Relaxed structures: Cmcm Pd3S(001) on Pmc21 AlGaN2(100) [wurtzite (11-20)]

4 cells of Pd3S(001) on 3 of AlGaN2(100), with [010] along [010]; the film is strained by +3.6% and +1.4% in the plane and −5.4% along its normal. The learned potential PET-MAD placed the film on the substrate, for up to three pairs of terminations. DFT then relaxed up to 6 Å on each side of the interface, with the rest of the substrate held and the rest of the film rigid, and the same atoms of each slab alone.

The strained slab of Cmcm Pd3S(001) alone (48 Pd and 16 S atoms), relaxed in r2SCAN+rVV10:
64
Lattice="0 5.4351 0 -15.2632 0 0 0 0 24" pbc="T T F"
Pd -12.162 2.696 6.88
Pd -4.532 2.677 6.88
Pd -10.257 5.408 6.88
Pd -2.627 5.428 6.88
S -13.318 0.831 7.529
S -5.688 0.816 7.534
S -9.103 3.539 7.527
S -1.473 3.554 7.522
Pd -7.872 1.517 7.788
Pd -0.239 1.53 7.787
Pd -14.55 4.246 7.787
Pd -6.917 4.232 7.788
Pd -10.405 2.094 8.768
Pd -2.768 2.107 8.771
Pd -12.018 4.816 8.767
Pd -4.381 4.803 8.764
Pd -13.252 2.268 9.388
Pd -5.621 2.261 9.389
Pd -9.172 4.979 9.387
Pd -1.541 4.987 9.386
S -9.314 1.398 10.861
S -1.682 1.401 10.864
S -13.113 4.119 10.863
S -5.48 4.116 10.861
Pd -14.612 0.465 11.001
Pd -6.98 0.461 11.002
Pd -7.816 3.179 11.002
Pd -0.185 3.183 11
Pd -11.588 0.651 11.127
Pd -3.956 0.65 11.123
Pd -10.839 3.368 11.127
Pd -3.207 3.368 11.132
Pd -13.122 2.459 12.482
Pd -5.49 2.459 12.482
Pd -9.306 5.176 12.482
Pd -1.674 5.176 12.482
S -13.119 0.704 13.951
S -5.488 0.704 13.951
Pd -10.807 1.656 13.966
Pd -7.806 1.654 13.961
Pd -3.175 1.656 13.966
Pd -0.174 1.654 13.961
S -9.303 3.422 13.951
S -1.672 3.422 13.951
Pd -14.623 4.373 13.966
Pd -11.621 4.372 13.961
Pd -6.991 4.373 13.966
Pd -3.99 4.372 13.961
Pd -13.12 2.411 15.47
Pd -5.488 2.411 15.47
Pd -9.304 5.129 15.47
Pd -1.673 5.129 15.47
Pd -14.584 0.358 16.718
Pd -11.65 0.361 16.717
Pd -6.952 0.358 16.718
Pd -4.018 0.361 16.717
Pd -10.768 3.076 16.718
Pd -7.834 3.079 16.717
Pd -3.137 3.076 16.718
Pd -0.202 3.079 16.717
S -9.3 1.332 17.083
S -1.668 1.332 17.083
S -13.116 4.05 17.083
S -5.484 4.05 17.083

The interface (36 Al, 36 Ga, 72 N, 48 Pd and 16 S atoms), relaxed in r2SCAN+rVV10:
208
Lattice="0 5.4351 0 -15.2632 0 0 0 0 43.2" pbc="T T F"
N -12.029 1.844 6.921
N -6.941 1.844 6.921
N -1.853 1.844 6.921
N -14.574 3.591 6.922
N -9.486 3.591 6.922
N -4.398 3.591 6.922
Al -10.269 1.993 7.133
Al -5.181 1.993 7.133
Al -0.094 1.993 7.133
Al -12.814 3.441 7.136
Al -7.726 3.441 7.136
Al -2.639 3.441 7.136
Ga -12.71 0.9 8.438
Ga -7.622 0.9 8.438
Ga -2.534 0.9 8.438
Ga -15.253 4.534 8.439
Ga -10.166 4.534 8.439
Ga -5.078 4.534 8.439
N -14.666 0.937 8.489
N -9.578 0.937 8.489
N -4.49 0.937 8.489
N -12.123 4.497 8.491
N -7.035 4.497 8.491
N -1.947 4.497 8.491
Al -15.261 1.819 10.08
N -12.069 1.841 10.055
Al -10.173 1.819 10.08
N -6.981 1.841 10.055
Al -5.085 1.819 10.08
N -1.893 1.841 10.055
N -14.613 3.593 10.055
Al -12.718 3.615 10.081
N -9.526 3.593 10.055
Al -7.63 3.615 10.081
N -4.438 3.593 10.055
Al -2.542 3.615 10.081
N -14.675 0.94 11.633
Ga -12.716 0.913 11.63
N -9.587 0.94 11.633
Ga -7.629 0.913 11.63
N -4.5 0.94 11.633
Ga -2.541 0.913 11.63
Ga -15.26 4.521 11.63
N -12.131 4.494 11.633
Ga -10.172 4.521 11.63
N -7.043 4.494 11.633
Ga -5.084 4.521 11.63
N -1.956 4.494 11.633
Al -10.176 1.816 13.198
Al -5.088 1.816 13.198
Al 0 1.816 13.198
N -12.064 1.854 13.198
N -6.976 1.854 13.198
N -1.889 1.854 13.198
N -14.608 3.581 13.198
Al -12.72 3.619 13.198
N -9.52 3.581 13.198
Al -7.632 3.619 13.198
N -4.433 3.581 13.198
Al -2.544 3.619 13.198
N -14.683 0.944 14.769
Ga -12.722 0.915 14.769
N -9.595 0.944 14.769
Ga -7.634 0.915 14.769
N -4.507 0.944 14.769
Ga -2.546 0.915 14.769
N -12.139 4.491 14.769
Ga -10.178 4.52 14.769
N -7.051 4.491 14.769
Ga -5.09 4.52 14.769
N -1.963 4.491 14.769
Ga -0.002 4.52 14.769
Al -10.176 1.816 16.34
Al -5.088 1.816 16.34
Al 0 1.816 16.34
N -12.064 1.854 16.34
N -6.976 1.854 16.34
N -1.889 1.854 16.34
N -14.608 3.581 16.34
Al -12.72 3.619 16.34
N -9.52 3.581 16.34
Al -7.632 3.619 16.34
N -4.433 3.581 16.34
Al -2.544 3.619 16.34
N -14.683 0.944 17.91
Ga -12.722 0.915 17.91
N -9.595 0.944 17.91
Ga -7.634 0.915 17.91
N -4.507 0.944 17.91
Ga -2.546 0.915 17.91
N -12.139 4.491 17.91
Ga -10.178 4.52 17.91
N -7.051 4.491 17.91
Ga -5.09 4.52 17.91
N -1.963 4.491 17.91
Ga -0.002 4.52 17.91
Al -15.259 1.807 19.485
N -12.072 1.838 19.496
Al -10.183 1.813 19.486
Al -5.085 1.827 19.471
N -1.887 1.847 19.482
N -6.977 1.868 19.467
N -14.606 3.574 19.478
Al -12.716 3.61 19.486
N -9.526 3.582 19.484
Al -7.636 3.63 19.473
N -4.438 3.594 19.491
Al -2.546 3.613 19.476
Ga -7.649 0.935 21.009
Ga -2.539 0.898 21.041
N -4.494 0.955 21.027
Ga -10.185 4.516 21.05
N -7.055 4.529 21.027
N -1.96 4.477 21.04
Ga -0.003 4.503 21.033
N -14.681 0.922 21.054
Ga -12.72 0.892 21.074
N -9.598 0.942 21.056
N -12.138 4.47 21.065
Ga -5.096 4.545 21.063
N -6.931 1.948 22.543
Al -15.26 1.786 22.646
Al -5.058 1.847 22.595
N -1.879 1.851 22.625
N -14.579 3.527 22.608
N -9.518 3.559 22.625
N -4.451 3.612 22.646
Al -2.575 3.602 22.623
Al -7.641 3.673 22.605
N -12.044 1.815 22.658
Al -10.162 1.798 22.671
Al -12.696 3.587 22.662
Ga -7.581 0.958 23.968
Ga -0.103 4.532 23.992
Ga -2.582 0.815 24.094
N -14.634 0.872 24.135
N -9.456 0.89 24.14
N -4.479 0.901 24.081
N -1.965 4.492 24.106
Ga -10.226 4.571 24.107
N -7.019 4.586 24.096
Ga -12.739 0.878 24.246
N -12.099 4.49 24.192
Ga -5.119 4.517 24.309
Pd -4.018 2.445 25.578
Pd -12.037 2.915 25.728
Pd -8.416 4.932 25.769
Pd -15.224 0.222 26.128
Pd -6.439 1.578 26.929
S -11.671 1.071 27.023
Pd -5.546 4.357 27.023
S -0.498 3.622 27.114
Pd -2.718 4.42 27.102
S -4.149 0.79 27.198
Pd -9.406 1.853 27.216
S -7.737 3.428 27.227
Pd -1.891 1.768 27.292
Pd -10.364 4.612 27.457
Pd -14.118 2.166 27.615
Pd -13.13 4.822 27.665
Pd -4.214 2.5 28.698
Pd -7.851 5.211 28.666
Pd -11.684 2.589 28.759
Pd -0.438 5.217 28.757
Pd -10.217 0.63 30.17
Pd -5.637 0.602 30.249
Pd -2.674 0.6 30.221
Pd -13.277 0.66 30.215
S -7.926 1.501 30.19
S -0.311 1.546 30.241
Pd -9.407 3.337 30.217
Pd -14.065 3.378 30.235
S -4.15 4.225 30.202
Pd -6.452 3.323 30.268
Pd -1.854 3.303 30.258
S -11.748 4.294 30.282
Pd -11.77 2.5 31.726
Pd -4.138 2.5 31.726
Pd -7.954 5.218 31.726
Pd -0.322 5.218 31.726
S -11.767 0.746 33.195
S -4.136 0.746 33.195
Pd -14.085 1.696 33.205
Pd -9.455 1.698 33.21
Pd -6.454 1.696 33.205
Pd -1.823 1.698 33.21
S -7.951 3.463 33.195
S -0.32 3.463 33.195
Pd -13.271 4.415 33.21
Pd -10.269 4.413 33.205
Pd -5.639 4.415 33.21
Pd -2.638 4.413 33.205
Pd -11.768 2.453 34.714
Pd -4.136 2.453 34.714
Pd -7.952 5.17 34.714
Pd -0.321 5.17 34.714
Pd -13.232 0.4 35.962
Pd -10.298 0.403 35.961
Pd -5.6 0.4 35.962
Pd -2.666 0.403 35.961
Pd -14.114 3.12 35.961
Pd -9.416 3.117 35.962
Pd -6.482 3.12 35.961
Pd -1.785 3.117 35.962
S -7.948 1.374 36.327
S -0.316 1.374 36.327
S -11.764 4.091 36.327
S -4.132 4.091 36.327

The interface (36 Al, 36 Ga, 72 N, 48 Pd and 16 S atoms), relaxed in r2SCAN+rVV10:
208
Lattice="0 5.4351 0 -15.2632 0 0 0 0 43.2" pbc="T T F"
N -14.648 0.947 6.823
N -9.56 0.947 6.823
N -4.472 0.947 6.823
N -12.105 4.485 6.823
N -7.017 4.485 6.823
N -1.93 4.485 6.823
Ga -12.839 0.736 7.002
Ga -7.752 0.736 7.002
Ga -2.664 0.736 7.002
Ga -10.296 4.695 7.002
Ga -5.208 4.695 7.002
Ga -0.12 4.695 7.002
Al -15.259 1.836 8.33
Al -10.171 1.836 8.33
Al -5.084 1.836 8.33
Al -12.718 3.597 8.329
Al -7.631 3.597 8.329
Al -2.543 3.597 8.329
N -12.06 1.845 8.355
N -6.972 1.845 8.355
N -1.884 1.845 8.355
N -14.607 3.588 8.356
N -9.519 3.588 8.356
N -4.431 3.588 8.356
N -14.685 0.953 9.932
N -9.597 0.953 9.932
N -4.509 0.953 9.932
N -12.142 4.481 9.931
N -7.054 4.481 9.931
N -1.966 4.481 9.931
Ga -12.723 0.906 9.956
Ga -7.635 0.906 9.956
Ga -2.547 0.906 9.956
Ga -10.18 4.528 9.956
Ga -5.092 4.528 9.956
Ga -0.004 4.528 9.956
N -12.069 1.85 11.505
Al -10.177 1.818 11.507
N -6.981 1.85 11.505
Al -5.09 1.818 11.507
N -1.894 1.85 11.505
Al -0.002 1.818 11.507
N -14.614 3.585 11.506
Al -12.722 3.617 11.507
N -9.526 3.585 11.506
Al -7.634 3.617 11.507
N -4.438 3.585 11.506
Al -2.546 3.617 11.507
N -14.683 0.944 13.075
Ga -12.722 0.915 13.075
N -9.595 0.944 13.075
Ga -7.634 0.915 13.075
N -4.507 0.944 13.075
Ga -2.546 0.915 13.075
N -12.139 4.491 13.075
Ga -10.178 4.52 13.075
N -7.051 4.491 13.075
Ga -5.09 4.52 13.075
N -1.963 4.491 13.075
Ga -0.002 4.52 13.075
Al -10.176 1.816 14.645
Al -5.088 1.816 14.645
Al 0 1.816 14.645
N -12.064 1.854 14.645
N -6.976 1.854 14.645
N -1.889 1.854 14.645
N -14.608 3.581 14.645
Al -12.72 3.619 14.645
N -9.52 3.581 14.645
Al -7.632 3.619 14.645
N -4.433 3.581 14.645
Al -2.544 3.619 14.645
N -14.683 0.944 16.216
Ga -12.722 0.915 16.216
N -9.595 0.944 16.216
Ga -7.634 0.915 16.216
N -4.507 0.944 16.216
Ga -2.546 0.915 16.216
N -12.139 4.491 16.216
Ga -10.178 4.52 16.216
N -7.051 4.491 16.216
Ga -5.09 4.52 16.216
N -1.963 4.491 16.216
Ga -0.002 4.52 16.216
Al -10.176 1.816 17.787
Al -5.088 1.816 17.787
Al 0 1.816 17.787
N -12.064 1.854 17.787
N -6.976 1.854 17.787
N -1.889 1.854 17.787
N -14.608 3.581 17.787
Al -12.72 3.619 17.787
N -9.52 3.581 17.787
Al -7.632 3.619 17.787
N -4.433 3.581 17.787
Al -2.544 3.619 17.787
N -4.499 0.941 19.347
Ga -5.085 4.524 19.349
N -14.676 0.944 19.362
Ga -12.719 0.913 19.361
N -9.595 0.943 19.36
Ga -7.632 0.911 19.355
Ga -2.542 0.919 19.364
N -12.134 4.492 19.352
Ga -10.177 4.522 19.354
N -7.044 4.493 19.351
N -1.959 4.496 19.361
Ga -0.004 4.522 19.353
Al -10.166 1.823 20.93
N -6.974 1.843 20.919
Al -5.082 1.822 20.907
Al 0.001 1.821 20.932
N -1.888 1.851 20.939
N -14.612 3.589 20.913
Al -12.724 3.613 20.914
N -9.514 3.585 20.912
Al -7.629 3.608 20.912
N -4.431 3.59 20.91
Al -2.539 3.623 20.936
N -12.062 1.846 20.955
N -12.073 4.495 22.447
N -14.658 0.933 22.511
Ga -12.723 0.876 22.5
Ga -7.621 0.897 22.508
N -4.5 0.93 22.464
Ga -2.55 0.917 22.536
N -9.573 0.954 22.502
Ga -15.253 4.525 22.513
Ga -10.133 4.534 22.497
N -7.068 4.485 22.484
Ga -5.112 4.53 22.483
N -1.946 4.513 22.52
N -14.419 3.529 23.898
N -6.973 1.845 24.021
Al -15.262 1.887 24.023
Al -5.13 1.867 23.952
N -1.836 1.922 24
Al -12.597 3.623 24.007
Al -7.659 3.568 24.029
N -4.463 3.571 23.986
Al -2.623 3.59 24.011
N -12.002 1.809 24.11
Al -10.077 1.826 24.075
N -9.525 3.61 24.075
Pd -10.77 4.814 25.496
S -12.332 1.089 25.715
Pd -5.788 4.346 25.653
Pd -14.029 4.782 25.727
S -4.415 0.943 25.963
Pd -6.882 1.313 26.237
Pd -2.175 1.739 26.193
S -0.811 3.725 26.341
Pd -2.964 4.538 26.336
Pd -14.565 1.943 26.426
Pd -9.627 2.046 26.48
S -7.633 3.509 26.667
Pd -12.119 2.804 27.316
Pd -4.609 2.623 27.553
Pd -8.623 5.261 27.667
Pd -0.689 5.407 27.801
Pd -6.193 0.701 29.007
Pd -6.933 3.411 29.023
S -12.235 4.329 29.01
Pd -13.641 0.768 29.055
Pd -10.818 0.761 29.075
Pd -3.124 0.758 29.076
Pd -2.338 3.456 29.115
S -4.598 4.355 29.101
S -8.504 1.605 29.163
S -0.774 1.723 29.249
Pd -9.993 3.426 29.179
Pd -14.466 3.46 29.151
Pd -12.27 2.611 30.621
Pd -4.638 2.611 30.621
Pd -8.454 5.329 30.621
Pd -0.822 5.329 30.621
S -12.27 0.863 32.108
S -4.638 0.863 32.108
Pd -14.576 1.818 32.084
Pd -9.96 1.817 32.081
Pd -6.944 1.818 32.084
Pd -2.329 1.817 32.081
S -8.454 3.58 32.108
S -0.823 3.58 32.108
Pd -13.776 4.534 32.081
Pd -10.76 4.536 32.084
Pd -6.145 4.534 32.081
Pd -3.129 4.536 32.084
Pd -12.269 2.616 33.587
Pd -4.638 2.616 33.587
Pd -8.454 5.334 33.587
Pd -0.822 5.334 33.587
Pd -13.779 0.617 35.015
Pd -10.764 0.609 35.013
Pd -6.148 0.617 35.015
Pd -3.132 0.609 35.013
Pd -14.58 3.327 35.013
Pd -9.963 3.334 35.015
Pd -6.948 3.327 35.013
Pd -2.332 3.334 35.015
S -8.463 1.609 35.207
S -0.832 1.609 35.207
S -12.279 4.326 35.207
S -4.648 4.326 35.207
Pd -12.268 2.432 36.395
Pd -4.636 2.432 36.395
Pd -8.452 5.149 36.395
Pd -0.82 5.149 36.395

The strained slab of Cmcm Pd3S(001) alone (48 Pd and 16 S atoms), relaxed in r2SCAN+rVV10:
64
Lattice="0 5.4351 0 -15.2632 0 0 0 0 24" pbc="T T F"
S -12.156 1.125 6.734
S -4.537 1.127 6.734
S -8.337 3.841 6.735
S -0.698 3.845 6.734
Pd -14.519 2.089 7.181
Pd -9.788 2.094 7.186
Pd -6.89 2.086 7.179
Pd -2.153 2.105 7.194
Pd -13.605 4.807 7.181
Pd -10.707 4.811 7.186
Pd -5.978 4.804 7.18
Pd -3.081 4.823 7.194
Pd -8.341 0.016 8.398
Pd -0.708 0.018 8.396
Pd -12.157 2.734 8.397
Pd -4.527 2.735 8.397
Pd -13.654 0.777 9.87
Pd -10.662 0.777 9.871
Pd -6.022 0.777 9.87
Pd -3.03 0.779 9.871
Pd -14.477 3.495 9.87
Pd -9.838 3.495 9.871
Pd -6.846 3.494 9.871
Pd -2.206 3.497 9.871
S -8.342 1.681 9.966
S -0.711 1.682 9.966
S -12.158 4.399 9.966
S -4.525 4.399 9.966
Pd -12.159 2.628 11.419
Pd -4.527 2.628 11.419
Pd -8.343 5.346 11.419
Pd -0.711 5.346 11.419
S -12.159 0.88 12.906
S -4.527 0.88 12.906
Pd -14.465 1.836 12.882
Pd -9.85 1.834 12.879
Pd -6.833 1.836 12.882
Pd -2.218 1.834 12.879
S -8.343 3.598 12.906
S -0.712 3.598 12.906
Pd -13.665 4.552 12.879
Pd -10.649 4.553 12.882
Pd -6.034 4.552 12.879
Pd -3.018 4.553 12.882
Pd -12.158 2.634 14.384
Pd -4.527 2.634 14.384
Pd -8.343 5.351 14.384
Pd -0.711 5.351 14.384
Pd -13.668 0.634 15.813
Pd -10.653 0.627 15.81
Pd -6.037 0.634 15.813
Pd -3.021 0.627 15.81
Pd -14.469 3.344 15.81
Pd -6.837 3.344 15.81
Pd -9.852 3.352 15.813
Pd -2.221 3.352 15.813
S -8.352 1.626 16.005
S -0.721 1.626 16.005
S -12.168 4.343 16.005
S -4.537 4.343 16.005
Pd -12.157 2.449 17.192
Pd -4.525 2.449 17.192
Pd -8.341 5.167 17.192
Pd -0.709 5.167 17.192
